Relaxed surfaces of Ti2O3 (Immm)

Miller indices refer to the conventional cell with roughly a = 3.0 Å, b = 9.2 Å, c = 4.0 Å. A slab's termination, or an adsorbate's site, needn't be the most stable one. Unless it was free, the lattice is the bulk crystal's, which may come from another functional.

A (270) slab with H2O added as an adsorbate (2 H, 97 O and 64 Ti atoms), relaxed in r2SCAN+U with the first 40 atoms held:
163
Lattice="7.6704 0 0 0 26.5741 0 0 0 21.7259" pbc="T T F"
O 0.009 4.539 5.947
O 3.825 4.689 5.923
O 1.926 11.184 5.947
O 5.743 11.333 5.923
O 3.845 17.829 5.943
O 7.662 17.975 5.926
O 5.764 24.47 5.944
O 1.909 24.619 5.925
Ti 5.753 0.132 6.235
Ti 1.918 0.155 6.241
Ti 3.835 6.799 6.24
Ti 7.67 6.775 6.238
Ti 1.915 13.417 6.237
Ti 5.753 13.442 6.24
Ti 0.002 20.085 6.241
Ti 3.835 20.061 6.237
O 1.936 2.092 6.333
O 3.853 8.735 6.332
O 5.766 15.38 6.331
O 0.014 22.021 6.334
O 5.718 2.167 6.372
Ti 1.906 4.194 6.356
Ti 5.762 4.197 6.359
O 1.867 6.351 6.435
O 5.799 6.357 6.439
O 7.637 8.812 6.375
Ti 0.009 10.841 6.361
Ti 3.823 10.838 6.356
O 0.045 13.003 6.437
O 3.786 12.996 6.44
O 1.893 15.454 6.374
Ti 1.929 17.483 6.36
Ti 5.741 17.481 6.355
O 1.965 19.644 6.437
O 5.704 19.638 6.439
O 3.81 22.098 6.373
Ti 3.847 24.128 6.36
Ti 7.658 24.125 6.357
O 3.882 26.289 6.44
O 7.622 26.283 6.435
O 1.915 0.004 8.275
O 5.752 0.006 8.308
O 3.832 6.647 8.274
O 7.67 6.648 8.313
O 1.916 13.288 8.311
O 5.75 13.292 8.274
O 3.835 19.939 8.312
O 7.668 19.934 8.276
Ti 1.915 2.174 8.381
Ti 5.753 2.182 8.369
Ti 0 8.826 8.372
Ti 3.832 8.819 8.38
Ti 1.914 15.469 8.374
Ti 5.753 15.465 8.383
Ti 0.002 22.106 8.381
Ti 3.831 22.115 8.371
O 1.929 4.251 8.459
O 5.739 4.266 8.467
O 3.848 10.896 8.457
O 7.655 10.908 8.469
O 5.757 17.54 8.462
O 1.913 17.55 8.469
O 0.004 24.183 8.459
O 3.83 24.198 8.467
Ti 1.91 6.322 8.621
Ti 5.758 6.326 8.62
Ti 0.004 12.971 8.625
Ti 3.828 12.97 8.621
Ti 1.924 19.611 8.622
Ti 5.744 19.609 8.621
Ti 3.842 26.258 8.621
Ti 7.662 26.253 8.623
O 0.002 1.805 8.698
O 3.829 1.804 8.714
O 1.919 8.445 8.696
O 5.747 8.444 8.712
O 3.836 15.091 8.711
O 7.664 15.091 8.708
O 1.911 21.734 8.701
O 5.756 21.733 8.707
O 1.918 2.14 10.517
O 5.747 2.146 10.521
O 3.837 8.789 10.511
O 7.666 8.78 10.53
O 1.919 15.423 10.534
O 5.747 15.434 10.515
O 3.839 22.08 10.523
O 7.665 22.075 10.517
Ti 1.91 4.26 10.602
Ti 5.757 4.267 10.601
Ti 0.004 10.906 10.602
Ti 3.827 10.904 10.599
Ti 1.919 17.549 10.608
Ti 5.748 17.551 10.614
Ti 0.007 24.194 10.603
Ti 3.827 24.201 10.602
Ti 3.838 1.771 10.845
O 1.929 6.321 10.757
O 5.735 6.337 10.767
Ti 5.752 8.411 10.843
O 3.848 12.975 10.759
O 7.654 12.967 10.764
O 1.913 19.614 10.757
O 5.751 19.627 10.764
Ti 5.748 21.703 10.841
O 3.84 26.271 10.767
O 7.664 26.256 10.757
Ti 7.665 1.764 10.854
O 7.668 3.944 10.915
Ti 1.914 8.402 10.851
O 1.916 10.582 10.91
Ti 3.832 15.059 10.857
Ti 7.669 15.055 10.861
O 7.669 17.23 10.922
Ti 1.92 21.696 10.851
O 1.917 23.874 10.912
O 5.752 23.878 10.947
O 3.833 3.942 10.952
O 5.751 10.583 10.951
O 3.834 17.227 10.965
O 1.867 4.222 12.79
O 5.799 4.242 12.784
O 1.96 8.416 12.85
O 0.048 10.865 12.795
O 3.786 10.871 12.776
O 1.869 17.53 12.799
O 5.8 17.534 12.802
O 0.047 24.161 12.789
O 3.786 24.18 12.784
O 7.636 1.78 12.852
O 3.854 1.854 12.894
Ti 1.905 6.387 12.865
Ti 5.762 6.391 12.868
O 5.728 8.491 12.894
Ti 0.01 13.033 12.868
Ti 3.823 13.006 12.851
O 3.876 15.109 12.891
O 7.626 15.066 12.864
Ti 1.893 19.696 12.861
Ti 5.765 19.692 12.862
O 1.942 21.72 12.85
O 5.734 21.791 12.89
Ti 0.009 26.325 12.866
Ti 3.822 26.329 12.869
Ti 3.837 3.791 12.986
Ti 7.668 3.812 12.988
Ti 1.912 10.445 12.984
Ti 5.75 10.426 12.986
Ti 0.002 17.11 12.988
Ti 5.749 23.727 12.982
Ti 1.917 23.752 12.987
Ti 3.826 17.133 13.051
O 3.841 5.896 13.304
O 7.661 6.051 13.278
O 5.742 12.532 13.314
O 1.925 12.685 13.282
O 3.836 19.222 13.271
O 7.656 19.349 13.284
O 5.744 25.835 13.301
O 1.924 25.985 13.282
H 3.946 15.519 14.677
O 3.915 16.373 15.171
H 4.77 16.459 15.601

A (270) slab with H2O added as an adsorbate (2 H, 97 O and 64 Ti atoms), relaxed in r2SCAN+U with the first 40 atoms held:
163
Lattice="7.6704 0 0 0 26.5741 0 0 0 21.7259" pbc="T T F"
O 0.009 4.539 5.947
O 3.825 4.689 5.923
O 1.926 11.184 5.947
O 5.743 11.333 5.923
O 3.845 17.829 5.943
O 7.662 17.975 5.926
O 5.764 24.47 5.944
O 1.909 24.619 5.925
Ti 5.753 0.132 6.235
Ti 1.918 0.155 6.241
Ti 3.835 6.799 6.24
Ti 7.67 6.775 6.238
Ti 1.915 13.417 6.237
Ti 5.753 13.442 6.24
Ti 0.002 20.085 6.241
Ti 3.835 20.061 6.237
O 1.936 2.092 6.333
O 3.853 8.735 6.332
O 5.766 15.38 6.331
O 0.014 22.021 6.334
O 5.718 2.167 6.372
Ti 1.906 4.194 6.356
Ti 5.762 4.197 6.359
O 1.867 6.351 6.435
O 5.799 6.357 6.439
O 7.637 8.812 6.375
Ti 0.009 10.841 6.361
Ti 3.823 10.838 6.356
O 0.045 13.003 6.437
O 3.786 12.996 6.44
O 1.893 15.454 6.374
Ti 1.929 17.483 6.36
Ti 5.741 17.481 6.355
O 1.965 19.644 6.437
O 5.704 19.638 6.439
O 3.81 22.098 6.373
Ti 3.847 24.128 6.36
Ti 7.658 24.125 6.357
O 3.882 26.289 6.44
O 7.622 26.283 6.435
O 1.914 0.003 8.274
O 5.753 0.008 8.306
O 3.833 6.65 8.274
O -0.001 6.651 8.313
O 1.915 13.289 8.31
O 5.748 13.292 8.273
O 0 19.931 8.28
O 3.836 19.938 8.313
Ti 1.914 2.173 8.38
Ti 5.753 2.182 8.368
Ti 0 8.824 8.372
Ti 3.832 8.818 8.38
Ti 1.909 15.464 8.368
Ti 5.75 15.462 8.378
Ti 0.003 22.112 8.39
Ti 3.84 22.123 8.376
O 0.002 24.176 8.449
O 1.929 4.254 8.457
O 5.739 4.269 8.465
O 3.848 10.897 8.457
O 7.655 10.908 8.467
O 1.911 17.549 8.468
O 5.753 17.54 8.46
O 3.836 24.192 8.453
Ti 1.91 6.322 8.621
Ti 5.758 6.326 8.619
Ti 0.002 12.965 8.622
Ti 3.826 12.963 8.62
Ti 1.926 19.613 8.626
Ti 5.745 19.614 8.624
Ti 7.661 26.249 8.625
Ti 3.842 26.254 8.621
O 0.002 1.805 8.696
O 3.828 1.805 8.711
O 1.92 8.448 8.695
O 5.747 8.447 8.711
O 3.833 15.088 8.707
O 7.661 15.09 8.702
O 1.916 21.732 8.742
O 5.761 21.731 8.717
O 1.919 2.148 10.515
O 5.748 2.157 10.519
O 3.838 8.792 10.51
O 7.666 8.781 10.529
O 1.913 15.416 10.525
O 5.742 15.429 10.51
O 0.012 22.054 10.548
O 3.836 22.066 10.54
Ti 1.91 4.266 10.601
Ti 5.758 4.273 10.599
Ti 0.005 10.9 10.602
Ti 3.828 10.904 10.602
Ti 1.9 17.532 10.593
Ti 5.748 17.551 10.596
Ti 0.027 24.201 10.628
Ti 3.808 24.211 10.622
Ti 3.838 1.782 10.84
Ti 7.664 1.773 10.849
O 1.93 6.328 10.755
O 5.736 6.344 10.765
Ti 5.752 8.412 10.842
O 3.847 12.975 10.762
O 7.652 12.963 10.758
Ti 3.828 15.045 10.839
Ti 7.661 15.038 10.848
O 1.92 19.614 10.768
O 5.736 19.617 10.775
O 3.85 26.286 10.756
O 7.652 26.267 10.751
O 3.834 3.954 10.948
O 7.669 3.955 10.912
Ti 1.915 8.404 10.85
O 1.917 10.586 10.91
O 5.751 10.585 10.95
O 7.659 17.224 10.915
Ti 1.932 21.72 10.855
Ti 5.753 21.709 10.855
O 1.916 23.865 10.884
O 5.755 23.86 10.945
O 3.826 17.218 10.95
O 3.8 24.23 12.721
O 7.636 1.803 12.848
O 1.869 4.234 12.788
O 5.8 4.255 12.781
O 1.961 8.422 12.848
O 0.048 10.857 12.794
O 3.786 10.879 12.778
O 1.856 17.444 12.782
O 5.787 17.515 12.784
Ti 1.87 19.533 12.846
O 0.035 24.195 12.752
O 3.861 1.876 12.89
Ti 1.906 6.393 12.865
Ti 5.763 6.397 12.868
O 5.726 8.496 12.892
Ti 0.008 13.011 12.866
Ti 3.821 13.019 12.867
O 7.639 15.042 12.853
O 3.862 15.114 12.889
Ti 5.74 19.674 12.872
O 5.72 21.773 12.894
Ti 3.835 26.356 12.857
Ti 7.648 26.354 12.862
Ti 3.838 3.804 12.984
Ti 7.669 3.827 12.988
Ti 1.916 10.445 12.986
Ti 5.747 10.425 12.986
Ti 3.835 17.04 12.986
Ti 7.63 17.046 12.985
O 2.005 21.613 12.961
Ti 5.738 23.734 12.987
Ti 1.908 23.929 13.185
O 3.842 5.91 13.303
O 7.663 6.063 13.277
O 5.745 12.532 13.303
O 1.924 12.684 13.277
O 3.817 19.14 13.301
O 7.649 19.295 13.274
O 5.743 25.859 13.298
O 1.921 26.049 13.267
H 2.293 21.829 13.875
O 2.16 23.234 14.991
H 2.477 23.706 15.761

A (270) slab with H2O added as an adsorbate (2 H, 97 O and 64 Ti atoms), relaxed in r2SCAN+U with the first 40 atoms held:
163
Lattice="7.6704 0 0 0 26.5741 0 0 0 21.7259" pbc="T T F"
O 0.009 4.539 5.947
O 3.825 4.689 5.923
O 1.926 11.184 5.947
O 5.743 11.333 5.923
O 3.845 17.829 5.943
O 7.662 17.975 5.926
O 5.764 24.47 5.944
O 1.909 24.619 5.925
Ti 5.753 0.132 6.235
Ti 1.918 0.155 6.241
Ti 3.835 6.799 6.24
Ti 7.67 6.775 6.238
Ti 1.915 13.417 6.237
Ti 5.753 13.442 6.24
Ti 0.002 20.085 6.241
Ti 3.835 20.061 6.237
O 1.936 2.092 6.333
O 3.853 8.735 6.332
O 5.766 15.38 6.331
O 0.014 22.021 6.334
O 5.718 2.167 6.372
Ti 1.906 4.194 6.356
Ti 5.762 4.197 6.359
O 1.867 6.351 6.435
O 5.799 6.357 6.439
O 7.637 8.812 6.375
Ti 0.009 10.841 6.361
Ti 3.823 10.838 6.356
O 0.045 13.003 6.437
O 3.786 12.996 6.44
O 1.893 15.454 6.374
Ti 1.929 17.483 6.36
Ti 5.741 17.481 6.355
O 1.965 19.644 6.437
O 5.704 19.638 6.439
O 3.81 22.098 6.373
Ti 3.847 24.128 6.36
Ti 7.658 24.125 6.357
O 3.882 26.289 6.44
O 7.622 26.283 6.435
O 1.915 0.002 8.276
O 5.752 0.004 8.309
O 3.832 6.649 8.273
O 7.669 6.649 8.313
O 1.916 13.29 8.31
O 5.749 13.293 8.273
O 3.836 19.938 8.311
O 7.668 19.932 8.277
Ti 1.915 2.177 8.384
Ti 5.754 2.184 8.372
Ti 0 8.826 8.373
Ti 3.831 8.82 8.38
Ti 1.912 15.467 8.371
Ti 5.754 15.463 8.38
Ti 0.003 22.105 8.381
Ti 3.831 22.115 8.37
O 1.931 4.25 8.453
O 5.737 4.264 8.462
O 3.847 10.898 8.458
O 7.655 10.909 8.468
O 5.756 17.541 8.458
O 1.912 17.551 8.468
O 0.005 24.182 8.459
O 3.831 24.197 8.468
Ti 1.91 6.32 8.622
Ti 5.757 6.326 8.62
Ti 0.004 12.969 8.624
Ti 3.827 12.967 8.622
Ti 1.925 19.611 8.622
Ti 5.744 19.61 8.619
Ti 3.841 26.26 8.623
Ti 7.662 26.255 8.623
O 0.002 1.804 8.71
O 3.83 1.802 8.719
O 1.919 8.447 8.696
O 5.746 8.446 8.712
O 3.836 15.09 8.709
O 7.664 15.092 8.703
O 1.912 21.733 8.702
O 5.756 21.732 8.707
O 1.917 2.135 10.524
O 5.752 2.14 10.531
O 3.837 8.796 10.511
O 7.665 8.784 10.53
O 1.919 15.424 10.529
O 5.746 15.435 10.511
O 3.84 22.077 10.523
O 7.666 22.069 10.518
Ti 1.9 4.264 10.611
Ti 5.767 4.271 10.604
Ti 0.004 10.907 10.604
Ti 3.826 10.911 10.603
Ti 1.908 17.547 10.602
Ti 5.758 17.552 10.602
Ti 0.007 24.187 10.6
Ti 3.827 24.198 10.601
Ti 3.837 1.776 10.85
O 1.935 6.327 10.752
O 5.729 6.343 10.763
Ti 5.751 8.416 10.843
O 3.847 12.983 10.764
O 7.654 12.969 10.76
Ti 3.832 15.057 10.844
O 1.922 19.609 10.76
O 5.745 19.623 10.764
Ti 5.748 21.697 10.841
O 3.839 26.268 10.773
O 7.663 26.254 10.757
Ti 7.666 1.771 10.864
O 3.834 3.937 10.946
O 7.668 3.949 10.904
Ti 1.915 8.407 10.851
O 1.915 10.587 10.911
O 5.75 10.589 10.95
Ti 7.669 15.05 10.855
O 7.668 17.229 10.917
Ti 1.922 21.689 10.852
O 1.917 23.869 10.914
O 5.753 23.872 10.949
O 3.833 17.23 10.95
O 1.873 4.228 12.765
O 5.798 4.255 12.765
O 1.962 8.424 12.848
O 0.047 10.869 12.796
O 3.784 10.891 12.779
O 1.867 17.507 12.796
O 5.798 17.528 12.78
O 0.048 24.138 12.787
O 3.786 24.173 12.787
O 7.663 1.754 12.887
O 3.849 1.853 12.902
Ti 1.903 6.392 12.858
Ti 5.758 6.402 12.865
O 5.722 8.502 12.892
Ti 0.007 13.034 12.868
Ti 3.82 13.038 12.868
O 3.858 15.14 12.892
O 7.624 15.065 12.854
Ti 1.904 19.672 12.867
Ti 5.763 19.676 12.867
O 1.947 21.703 12.852
O 5.73 21.778 12.891
Ti 0.006 26.282 12.851
Ti 3.82 26.325 12.872
Ti 3.84 3.802 12.978
Ti 7.658 3.846 13.05
Ti 5.746 10.437 12.985
Ti 1.914 10.455 12.986
Ti 3.837 17.075 12.985
Ti 7.669 17.096 12.99
Ti 1.923 23.732 12.988
Ti 5.745 23.71 12.984
O 3.839 5.9 13.304
O 7.658 6.069 13.261
O 5.742 12.544 13.303
O 1.922 12.698 13.278
O 3.84 19.184 13.302
O 7.659 19.336 13.281
O 5.749 25.821 13.304
O 1.922 25.973 13.293
H 0.19 2.181 14.538
O 0.139 3.011 15.094
H 0.965 3.091 15.577

A (270) slab (96 O and 64 Ti atoms), relaxed in r2SCAN+U with the first 40 atoms held:
160
Lattice="7.6704 0 0 0 26.5741 0 0 0 21.7259" pbc="T T F"
O 0.009 4.539 5.947
O 3.825 4.689 5.923
O 1.926 11.184 5.947
O 5.743 11.333 5.923
O 3.845 17.829 5.943
O 7.662 17.975 5.926
O 5.764 24.47 5.944
O 1.909 24.619 5.925
Ti 5.753 0.132 6.235
Ti 1.918 0.155 6.241
Ti 3.835 6.799 6.24
Ti 7.67 6.775 6.238
Ti 1.915 13.417 6.237
Ti 5.753 13.442 6.24
Ti 0.002 20.085 6.241
Ti 3.835 20.061 6.237
O 1.936 2.092 6.333
O 3.853 8.735 6.332
O 5.766 15.38 6.331
O 0.014 22.021 6.334
O 5.718 2.167 6.372
Ti 1.906 4.194 6.356
Ti 5.762 4.197 6.359
O 1.867 6.351 6.435
O 5.799 6.357 6.439
O 7.637 8.812 6.375
Ti 0.009 10.841 6.361
Ti 3.823 10.838 6.356
O 0.045 13.003 6.437
O 3.786 12.996 6.44
O 1.893 15.454 6.374
Ti 1.929 17.483 6.36
Ti 5.741 17.481 6.355
O 1.965 19.644 6.437
O 5.704 19.638 6.439
O 3.81 22.098 6.373
Ti 3.847 24.128 6.36
Ti 7.658 24.125 6.357
O 3.882 26.289 6.44
O 7.622 26.283 6.435
O 1.915 0.003 8.275
O 5.752 0.005 8.308
O 3.832 6.648 8.274
O 7.669 6.648 8.313
O 1.916 13.289 8.31
O 5.749 13.292 8.273
O 3.836 19.938 8.311
O 7.668 19.932 8.277
Ti 1.914 2.175 8.381
Ti 5.753 2.182 8.37
Ti 0 8.826 8.373
Ti 3.832 8.821 8.381
Ti 1.912 15.468 8.371
Ti 5.754 15.463 8.38
Ti 0.003 22.106 8.382
Ti 3.832 22.115 8.371
O 1.929 4.252 8.459
O 5.739 4.266 8.467
O 3.847 10.897 8.458
O 7.655 10.908 8.468
O 5.756 17.541 8.459
O 1.912 17.55 8.468
O 0.004 24.182 8.459
O 3.83 24.197 8.467
Ti 1.91 6.322 8.622
Ti 5.757 6.327 8.621
Ti 0.004 12.969 8.625
Ti 3.827 12.968 8.622
Ti 1.925 19.612 8.622
Ti 5.745 19.612 8.62
Ti 3.841 26.258 8.622
Ti 7.661 26.253 8.624
O 0.002 1.804 8.698
O 3.829 1.803 8.714
O 1.919 8.446 8.696
O 5.747 8.445 8.713
O 3.836 15.089 8.709
O 7.664 15.091 8.703
O 1.912 21.733 8.701
O 5.756 21.732 8.708
O 1.918 2.14 10.517
O 5.747 2.146 10.522
O 3.837 8.793 10.512
O 7.665 8.782 10.53
O 1.919 15.424 10.529
O 5.746 15.435 10.511
O 3.84 22.078 10.523
O 7.666 22.071 10.518
Ti 1.909 4.261 10.603
Ti 5.756 4.268 10.601
Ti 0.004 10.907 10.604
Ti 3.827 10.91 10.604
Ti 1.909 17.549 10.603
Ti 5.758 17.554 10.602
Ti 0.007 24.192 10.605
Ti 3.827 24.198 10.603
Ti 3.837 1.771 10.846
O 1.93 6.322 10.757
O 5.735 6.339 10.767
Ti 5.751 8.414 10.845
O 3.847 12.981 10.765
O 7.654 12.968 10.761
Ti 3.832 15.058 10.845
O 1.921 19.61 10.76
O 5.745 19.625 10.765
Ti 5.748 21.701 10.844
O 3.839 26.269 10.768
O 7.664 26.253 10.758
Ti 7.664 1.764 10.854
O 7.668 3.944 10.915
Ti 1.915 8.405 10.853
O 1.916 10.584 10.912
Ti 7.669 15.051 10.856
O 7.668 17.229 10.918
Ti 1.92 21.692 10.853
O 1.917 23.868 10.915
O 5.752 23.875 10.949
O 3.833 3.942 10.953
O 5.75 10.586 10.951
O 3.834 17.23 10.951
O 1.867 4.224 12.79
O 5.799 4.244 12.785
O 1.958 8.421 12.85
O 0.048 10.868 12.796
O 3.785 10.889 12.781
O 1.867 17.51 12.796
O 5.798 17.532 12.781
O 0.048 24.157 12.791
O 3.786 24.176 12.786
O 7.64 1.779 12.852
O 3.853 1.854 12.894
Ti 1.905 6.391 12.866
Ti 5.762 6.395 12.869
O 5.725 8.498 12.893
Ti 0.007 13.036 12.868
Ti 3.822 13.039 12.869
O 3.858 15.141 12.893
O 7.626 15.066 12.854
Ti 1.905 19.679 12.867
Ti 5.765 19.682 12.868
O 1.948 21.709 12.851
O 5.732 21.786 12.892
Ti 0.009 26.323 12.867
Ti 3.82 26.327 12.87
Ti 3.837 3.792 12.987
Ti 7.667 3.814 12.989
Ti 5.747 10.435 12.986
Ti 1.915 10.456 12.987
Ti 3.837 17.079 12.986
Ti 7.669 17.101 12.991
Ti 1.917 23.744 12.989
Ti 5.748 23.723 12.984
O 3.841 5.899 13.304
O 7.66 6.053 13.278
O 5.742 12.542 13.303
O 1.924 12.696 13.279
O 3.841 19.188 13.301
O 7.66 19.339 13.281
O 5.744 25.832 13.301
O 1.925 25.982 13.284
